Relaxed structures: amorphous Ta50Bi30Ti12Nb8 oxide

A learned potential made each cell by melting and quenching, and DFT then relaxed it at 0 K.

A cell of the glass, with its volume free (Bi10Nb2O68Ta16Ti4), relaxed in r2SCAN+rVV10:
100
Lattice="11.245 0 0 0 11.245 0 0 0 11.245" pbc="T T T"
O 3.025 1.5 0.074
Ta 10.51 1.79 0.286
O 9.235 3.4 0.641
O 4.998 8.199 0.633
O 8.785 8.704 0.57
O 0.358 0.249 0.727
O 8.861 0.494 0.804
O 0.677 2.999 0.768
Ta 6.942 7.968 0.792
Nb 2.583 2.887 1.107
Ta 4.582 10.081 1.186
O 2.694 10.305 1.254
O 4.297 3.849 1.429
O 6.674 9.752 1.573
O 3.079 6.246 1.809
Ti 8.485 10.407 2.001
O 5.131 0.403 2.122
O 7.133 3.78 2.209
O 1.008 8.471 2.154
Ta 0.922 10.405 2.158
O 7.14 6.952 2.336
O 10.194 2.092 2.405
Ta 8.961 3.752 2.51
O 10.289 10.481 2.691
O 2.566 2.117 2.832
O 9.42 5.526 2.911
Ta 2.278 7.368 3.016
O 3.807 8.811 3.014
O 7.718 0.305 3.262
Bi 5.386 4.415 3.275
O 8.637 8.753 3.423
O 1.394 11.115 3.785
Ta 5.816 0.645 3.888
O 1.005 6.243 3.918
Ta 8.492 7.001 3.921
O 5.503 2.466 3.982
Bi 10.044 1.015 4.235
O 8.876 2.949 4.323
O 4.021 0.046 4.533
O 6.061 9.854 4.537
O 7.177 5.642 4.618
Ta 2.254 1.543 4.702
O 0.53 2.206 4.792
O 2.757 7.653 4.887
Ta 4.265 9.23 4.866
O 10.035 6.801 5.205
O 3.108 3.136 5.304
O 6.697 0.846 5.654
Ta 0.814 6.904 5.737
O 5.23 7.727 5.725
O 7.83 7.732 5.8
O 0.623 8.809 5.778
Bi 7.812 9.993 6.014
O 5.05 5.001 6.053
Bi 9.353 3.946 6.218
Ti 6.356 6.335 6.171
O 2.169 0.583 6.396
O 3.328 9.567 6.466
O 2.018 5.734 6.673
O 7.583 3.065 7.041
Nb 3.812 3.82 6.957
Ta 1.463 10.105 7.003
O 10.997 11.028 7.113
O 8.062 5.634 7.218
Ti 9.283 7.139 7.154
Ta 6.701 1.499 7.434
O 10.408 2.554 7.396
O 10.943 6.42 7.356
O 4.884 2.38 7.465
O 6.274 10.392 7.479
O 8.484 0.629 7.556
Bi 3.714 7.38 7.753
O 9.135 8.84 7.803
O 2.132 3.175 7.856
O 5.979 6.561 8.132
O 1.638 8.361 8.051
Ta 10.173 0.965 8.376
O 3.749 5.014 8.496
O 1.769 10.657 8.847
Bi 1.495 5.013 8.911
O 4.444 8.943 9.057
Bi 2.529 1.406 9.17
Ta 7.328 5.748 9.18
O 8.921 6.814 9.224
O 6.462 0.956 9.295
Ti 5.831 10.036 9.259
O 7.123 3.96 9.623
O 9.851 10.595 9.643
O 0.374 1.62 9.712
O 9.217 1.906 9.945
O 2.622 6.806 9.899
Ta 9.314 8.858 9.853
O 7.181 9.024 9.959
O 10.999 8.159 10.215
Bi 1.781 8.812 10.175
O 2.542 4.246 10.796
O 4.867 10.774 10.764
Bi 7.306 2.179 10.923
O 6.794 6.415 10.865
Bi 4.078 5.684 11.159

A cell of the glass, with its volume free (Bi9Nb3O69Ta16Ti4), relaxed in r2SCAN+rVV10:
101
Lattice="11.2243 0 0 0 11.2243 0 0 0 11.2243" pbc="T T T"
O 8.561 0.202 0.059
O 1.777 7.548 0.069
O 6.545 9.282 0.092
Ti 1.252 5.644 0.347
Bi 8.254 4.188 0.547
O 4.149 1.462 0.703
O 5.248 4.402 0.69
O 8.946 6.475 0.717
Bi 10.244 1.285 1.086
O 6.892 2.411 1.139
Ta 5.025 8.462 1.092
O 1.594 9.899 1.14
Bi 6.846 0.165 1.41
O 1.101 4.221 1.537
Ta 0.209 8.466 1.484
O 4.037 6.909 1.612
O 6.474 7.211 1.698
O 1.527 1.191 1.787
O 0.275 6.564 1.781
O 9.752 3.581 1.948
Ti 5.312 5.603 2.038
O 10.732 10.447 2.141
O 9.634 8.315 2.332
O 7.193 5.075 2.592
Ta 8.368 6.873 2.6
O 5.09 9.525 2.604
O 8.58 0.865 2.712
Nb 1.48 10.932 2.819
Ta 11.13 4.599 2.964
O 1.194 8.657 3.21
O 4.44 4.752 3.436
O 9.642 5.805 3.491
Bi 6.952 2.844 3.617
O 3.166 10.842 3.591
O 5.965 0.57 3.764
O 1.248 5.688 4.034
O 7.713 7.927 4.027
Bi 9.515 10.499 3.98
O 0.119 3.218 4.187
O 0.29 0.292 4.328
Nb 4.861 10.539 4.494
Ta 1.115 7.41 4.72
O 8.567 3.287 4.843
O 2.76 2.695 4.964
Ta 4.058 3.989 5.134
O 10.742 8.635 5.079
O 5.567 8.96 5.332
O 5.581 3.046 5.438
O 2.729 7.892 5.374
O 5.867 6.192 5.474
Bi 0.839 1.988 5.712
Ta 6.999 7.595 5.787
O 8.887 0.811 5.878
O 3.687 10.985 6.038
O 6.109 0.088 6.372
O 0.296 6.756 6.401
O 8.328 9.343 6.391
Ti 8.6 2.849 6.546
O 8.667 6.847 6.493
O 3.451 4.934 6.672
Nb 10.087 8.089 6.782
Bi 4.142 7.113 6.891
O 10.317 3.114 7.04
Ta 7.846 11.055 7.095
O 7.611 4.279 7.223
O 10.681 9.766 7.596
O 6.36 7.785 7.665
Ta 4.583 10.759 7.695
O 7.617 1.729 7.891
Bi 11.068 4.992 8.102
O 3.814 9.113 8.202
O 1.708 3.861 8.305
O 5.187 5.303 8.553
O 10.507 7.382 8.596
O 6.372 10.216 8.578
Ti 6.991 4.923 8.741
O 2.722 6.711 8.705
O 8.956 11.169 8.8
O 3.713 0.586 8.863
Ta 3.304 4.673 8.909
O 8.984 5.179 9.253
O 1.354 9.434 9.432
Ta 6.528 8.463 9.517
O 8.561 8.71 9.495
Ta 10.507 9.885 9.494
O 4.139 3.083 9.568
Ta 8.012 1.434 9.784
O 6.878 3.387 9.799
O 7.282 6.657 9.884
Ta 2.79 8.301 9.855
Ta 9.29 6.91 10.094
O 4.859 7.711 10.225
O 11.12 0.149 10.371
O 6.235 1.023 10.381
O 11.099 5.631 10.415
O 9.319 2.584 10.494
O 2.741 5.062 10.655
Bi 2.524 0.285 10.91
Ta 5.249 2.656 11.04
O 10.511 8.543 10.968
O 3.727 9.629 11.113

A cell of the glass, with its volume free (Bi10Nb2O68Ta16Ti4), relaxed in r2SCAN+rVV10:
100
Lattice="11.2884 0 0 0 11.2884 0 0 0 11.2884" pbc="T T T"
Bi 5.612 0.472 0.036
O 9.758 7.736 0.039
O 7.795 0.054 0.096
Bi 6.413 5.67 0.151
Ta 8.74 9.728 0.19
O 9.885 1.827 0.499
O 1.042 6.489 0.621
O 1.507 2.484 0.665
O 2.609 4.647 0.668
Ti 0.857 10.361 0.725
Ta 8.109 2.349 0.908
O 2.749 10.075 0.922
O 7.867 4.308 0.955
O 10.975 4.193 1.184
Ti 3.104 6.365 1.224
O 10.307 10.155 1.226
O 4.756 5.637 1.423
O 7.158 6.803 1.765
O 7.868 9.307 1.867
O 0.807 0.486 2.05
Nb 11.077 2.239 2.068
O 7.241 1.515 2.364
Bi 9.323 5.32 2.441
Bi 3.052 3.221 2.509
O 0.972 9.307 2.521
O 5.178 9.344 2.62
O 9.337 3.147 2.655
O 2.985 7.662 2.663
Ta 6.636 8.29 2.855
O 1.042 3.013 3.207
Bi 3.1 9.861 3.203
O 2.839 5.22 3.329
O 10.089 0.93 3.359
Ta 11.025 10.476 3.392
O 7.645 4.943 3.86
O 5.379 6.79 3.986
O 9.727 9.289 3.997
O 3.278 1.732 4.194
Bi 8.181 1.769 4.313
O 10.515 5.12 4.321
Ta 2.98 6.748 4.444
O 5.216 3.621 4.515
O 7.228 8.583 4.645
Ta 6.126 5.236 4.791
O 0.826 10.758 4.859
O 3.471 8.593 5.029
O 6.147 1.151 5.299
O 1.306 6.797 5.324
O 8.366 11.059 5.483
Ta 4.489 2.073 5.579
Ti 8.845 9.273 5.61
O 9.732 7.473 5.84
Ta 10.803 6.009 5.858
O 3.918 6.076 6.016
O 3.403 0.434 6.339
Bi 1.303 1.102 6.259
Bi 5.414 8.408 6.251
O 6.847 5.536 6.495
O 3.695 3.431 6.712
O 7.698 2.823 6.821
O 9.62 4.921 7.039
O 10.14 9.837 6.972
O 5.415 10.388 7.018
O 0.804 5.087 7.239
O 7.683 8.783 7.232
Bi 7.102 0.584 7.31
O 10.943 2.341 7.432
O 5.163 1.71 7.583
Bi 2.541 6.352 7.722
Ta 7.747 4.341 7.873
O 1.205 10.916 7.871
Ta 3.991 11.224 8.197
O 2.703 1.739 8.377
Ta 10.82 3.886 8.356
O 5.494 7.485 8.462
Nb 11.121 9.76 8.473
Ta 4.259 3.272 8.611
O 0.096 7.851 8.556
O 3.48 9.374 8.599
O 6.029 4.038 8.745
Ta 7.262 7.794 8.769
O 3.271 4.841 8.949
O 8.015 6.118 8.946
O 9.078 3.64 9.13
O 5.656 0.078 9.265
O 0.884 3.19 9.674
O 11.254 5.464 9.835
O 9.807 10.086 9.773
O 3.265 0.028 10.107
Ta 2.047 1.654 10.254
O 3.864 2.558 10.396
O 7.498 8.643 10.407
Ta 0.033 7.295 10.532
O 0.776 0.31 10.635
O 1.085 8.983 10.578
Ta 3.437 9.212 10.574
O 6.741 2.347 10.933
O 3.38 7.342 10.967
O 5.129 9.484 11.084
Ti 0.938 4.456 11.26

A cell of the glass, with its volume free (Bi9Nb3O69Ta16Ti4), relaxed in r2SCAN+rVV10:
101
Lattice="11.2458 0 0 0 11.2458 0 0 0 11.2458" pbc="T T T"
Ta 5.104 7.915 0.067
O 7.696 3.135 0.189
Bi 1.777 7.306 0.162
O 1.892 1.614 0.358
Ta 1.206 11.043 0.441
O 4.315 0.611 0.505
Bi 8.949 1.452 0.656
O 4.027 3.283 0.801
O 0.513 9.134 0.867
O 5.156 6.207 0.959
Ta 9.966 8.368 1.117
O 2.388 5.498 1.232
O 5.806 9.341 1.207
O 9.032 9.982 1.242
O 3.398 8.245 1.254
O 7.033 0.489 1.419
Bi 11.218 4.522 1.695
O 11.104 0.25 1.803
O 11.09 6.796 1.755
Ti 3.11 1.695 1.891
Ta 4.085 4.894 1.88
O 2.415 11.005 2.032
O 10.065 2.58 2.201
O 8.587 7.477 2.19
O 4.662 1.187 2.869
Bi 3.811 9.613 2.922
Bi 7.674 10.22 2.858
O 3.335 3.393 3.09
O 5.642 4.307 3.067
O 1.581 1.881 3.165
O 9.669 5.013 3.185
Ta 10.764 1.187 3.376
O 10.303 8.853 3.401
O 3.722 6.211 3.477
Ta 9.724 6.78 3.637
O 9.066 0.415 3.687
Ti 5.189 2.637 3.795
O 1.291 4.737 3.833
Bi 6.221 6.655 4.117
O 2.259 8.377 4.112
O 0.238 6.915 4.494
O 0.432 10.941 4.464
Ta 2.171 6.214 4.637
O 5.379 8.65 4.63
Nb 0.531 9.116 4.554
O 11.188 2.618 4.719
Ta 2.035 3.073 4.707
O 6.649 2.146 4.794
O 8.397 7.167 4.915
O 3.921 2.335 5.177
O 3.713 10.752 5.344
O 6.992 10.569 5.448
O 3.123 4.73 5.572
O 1.702 1.503 6.024
O 5.943 6.112 6.028
Ti 5.191 9.891 5.979
O 9.151 2.067 6.123
O 0.034 8.805 6.319
Bi 8.671 9.277 6.345
Ta 7.281 1.232 6.357
O 1.089 3.828 6.458
O 1.766 6.624 6.534
Ta 3.446 1.037 6.705
Nb 10.88 2.392 6.665
O 5.41 0.613 6.885
Bi 5.242 4.381 6.974
O 4.41 9.044 7.415
O 8.395 11.242 7.411
O 3.45 2.773 7.631
O 11.029 0.801 7.713
O 7.04 2.54 7.666
Ti 0.495 7.472 7.652
O 7.327 8.492 7.732
Ta 2.205 4.72 7.857
O 3.838 5.56 8.026
O 10.456 3.616 8.078
O 9.924 6.865 8.097
O 3.026 11.188 8.195
O 1.618 8.512 8.583
O 9.733 9.457 8.575
O 0.799 5.827 8.673
Nb 9.772 0.117 8.922
Ta 3.329 9.376 8.958
O 8.191 4.686 9.098
Ta 10.023 5.174 9.072
O 8.826 1.657 9.518
O 5.474 3.844 9.476
O 2.135 3.891 9.538
Ta 8.093 8.578 9.468
Ta 7.188 3.079 9.63
O 6.203 1.305 10.001
Bi 3.697 2.481 9.993
O 3.692 7.632 10.013
O 4.976 9.736 10.066
O 7.716 10.25 10.139
O 6.713 7.574 10.342
O 10.93 0.062 10.426
O 2.357 10.138 10.497
O 9.48 7.795 10.65
O 10.439 4.931 10.839
Ta 5.867 11.132 11.157

A cell of the glass, with its volume free (Bi10Nb3O66Ta15Ti3), relaxed in r2SCAN+rVV10:
97
Lattice="11.3407 0 0 0 11.3407 0 0 0 11.3407" pbc="T T T"
O 7.516 2.42 0.218
Ti 10.691 5.31 0.423
Nb 1.812 0.558 0.698
Bi 6.757 10.156 0.743
O 1.829 2.4 0.751
Bi 9.579 2.249 0.857
O 6.035 8.067 0.917
O 11.195 0.35 0.983
Ta 6.316 3.602 1.05
O 2.793 8.324 0.954
O 8.433 8.796 1.037
O 5.689 5.644 1.132
Ta 7.483 6.647 1.201
O 7.867 4.731 1.345
Ta 4.295 7.164 1.337
O 9.566 6.576 1.485
O 8.517 0.053 1.58
Ta 10.09 10.239 1.773
O 10.651 4.041 1.854
O 3.344 5.784 2.252
O 2.133 11.213 2.411
O 10.926 8.578 2.455
O 5.909 2.637 2.558
O 5.888 10.514 2.638
O 8.97 2.51 2.928
O 4.545 8.128 2.994
O 7.713 7.125 3.066
Ta 9.575 7.494 3.31
O 10.932 11.124 3.381
Bi 7.25 1.223 3.6
O 8.973 9.52 3.63
Ta 10.001 4.076 3.739
O 10.751 5.923 3.73
Nb 3.637 5.318 4.083
Ta 4.891 9.679 4.081
Ta 1.418 10.94 4.224
O 2.419 3.996 4.391
O 5.392 4.87 4.42
O 8.431 4.663 4.558
O 3.073 9.953 4.586
O 1.582 1.164 5.027
O 11.007 3.228 4.976
Ti 9.837 10.38 5.006
O 5.454 0.061 5.097
O 3.099 6.698 5.134
O 9.117 0.763 5.242
O 9.727 7.563 5.278
O 5.907 8.759 5.313
Bi 0.896 7.13 5.388
O 0.26 9.907 5.426
O 6.871 2.382 5.518
Bi 6.877 4.553 5.953
O 3.89 2.312 6.082
Bi 1.613 3.111 6.153
O 0.917 5.344 6.489
Ta 5.327 1.347 6.551
O 9.011 9.722 6.581
Ta 8.655 1.569 6.963
Ta 9.431 7.913 7.204
O 7.578 7.35 7.261
Bi 6.387 9.115 7.325
O 8.531 3.398 7.409
O 0.044 7.785 7.367
O 7.189 0.598 7.487
O 3.88 4.884 7.591
O 4.847 7.67 7.7
O 4.533 0.241 7.926
O 5.8 2.818 7.923
O 10.085 1.05 7.999
O 1.794 10.907 8.031
O 9.615 6.03 8.069
Bi 0.435 5.823 8.578
Nb 4.086 6.383 8.696
O 0.606 3.482 8.786
O 2.312 7.389 8.954
O 9.341 8.72 9.034
O 3.257 2.208 9.136
Ta 4.659 3.632 9.144
Bi 11.247 10.887 9.105
Ta 3.124 0.16 9.216
Bi 8.196 4.943 9.208
O 5.629 5.349 9.358
O 4.012 9.703 9.641
O 3.035 4.604 9.87
O 1.2 1.151 10.012
Ta 1.721 3.218 10.218
Ta 2.731 8.586 10.393
O 9.735 4.322 10.593
O 4.157 7.13 10.638
O 1.612 10.114 10.638
O 8.063 6.801 10.672
O 10.954 6.955 10.664
Ti 9.571 8.113 10.735
O 5.118 3.226 10.951
O 3.505 0.415 11.148
O 0.943 4.704 11.201
O 10.414 9.669 11.268

A cell of the glass, with its volume free (Bi10Nb2O68Ta16Ti4), relaxed in r2SCAN+rVV10:
100
Lattice="11.3954 0 0 0 11.3954 0 0 0 11.3954" pbc="T T T"
O 1.198 4.546 0.177
Ta 3.097 4.588 0.155
O 10.158 2.391 0.53
O 5.215 9.645 0.496
Bi 9.852 10.224 0.507
Bi 1.653 8.717 0.719
O 10.922 8.132 0.777
Ta 8.348 2.001 0.929
O 8.196 8.659 0.929
O 6.592 2.877 1.09
O 8.099 0.226 1.182
Ta 0.528 2.911 1.178
Bi 3.098 1.204 1.611
O 2.541 3.257 1.736
O 8.814 5.82 1.716
O 4.187 5.225 1.756
O 1.007 1.224 1.981
Ta 9.33 7.542 2.039
Bi 6.402 9.381 2.24
O 2.101 7.017 2.253
Bi 6.276 4.558 2.502
O 5.557 0.025 2.678
O 11.315 3.82 2.663
O 9.842 9.617 2.704
O 4.858 7.943 2.783
O 8.65 2.5 2.86
Ti 3.804 6.582 3.075
O 10.791 6.994 3.237
O 1.016 9.193 3.435
O 5.278 2.947 3.61
O 8.157 7.744 3.638
O 3.401 1.294 3.783
O 10.476 0.492 3.89
Bi 9.946 4.937 3.853
Ti 1.126 7.288 3.878
Nb 5.331 1.09 4.102
O 4.875 5.386 4.191
Ta 10.904 10.043 4.221
Ta 9.143 1.67 4.542
O 7.353 4.423 4.636
O 2.714 6.575 4.649
Bi 3.216 3.528 4.668
O 7.252 1.232 4.866
O 0.479 5.478 4.941
O 9.89 3.137 5.333
O 9.731 9.184 5.44
O 6.381 7.005 5.61
Ta 8.052 7.988 5.579
O 0.878 7.945 5.697
O 7.126 9.678 5.671
O 5.002 0.257 5.771
Ta 6.116 5.154 5.759
O 9.17 6.393 5.937
O 0.418 10.649 5.97
O 3.014 9.957 6.055
O 9.333 0.576 6.284
O 3.09 2.002 6.319
O 4.704 3.917 6.366
Ti 1.37 6.041 6.42
O 2.31 4.496 6.819
Bi 7.089 0.011 6.851
Ti 1.68 9.087 6.915
Nb 3.378 0.188 7.071
Bi 9.53 4.841 7.357
O 7.143 4.879 7.416
Ta 10.463 10.73 7.378
O 0.048 5.936 7.703
O 2.407 7.4 7.651
O 7.727 7.807 7.658
Ta 3.45 3.309 7.986
O 11.31 9.033 8.001
O 8.731 10.202 7.976
O 2.027 10.611 8.176
O 4.684 11.269 8.293
O 5.065 6.275 8.413
O 2.632 1.656 8.61
O 11.132 0.47 8.693
O 5.189 2.822 8.707
Ta 6.9 5.887 9.134
O 8.862 5.84 9.157
Ta 3.557 7.115 9.244
Ta 7.844 8.84 9.217
O 2.995 4.471 9.419
O 4.252 8.779 9.43
Bi 11.075 7.359 9.473
O 6.689 10.255 9.502
Ta 1.41 0.373 9.816
O 9.502 8.903 10.07
O 6.858 7.486 10.162
O 1.717 7.731 10.195
Ta 4.88 10.517 10.288
O 7.825 2.177 10.424
O 6.438 4.631 10.381
Ta 5.96 2.658 10.463
O 3.058 11.045 10.623
O 5.475 0.853 10.808
O 1.267 1.877 10.871
O 0.596 10.436 10.929
O 3.7 6.359 10.983
O 4.245 3.112 11.306
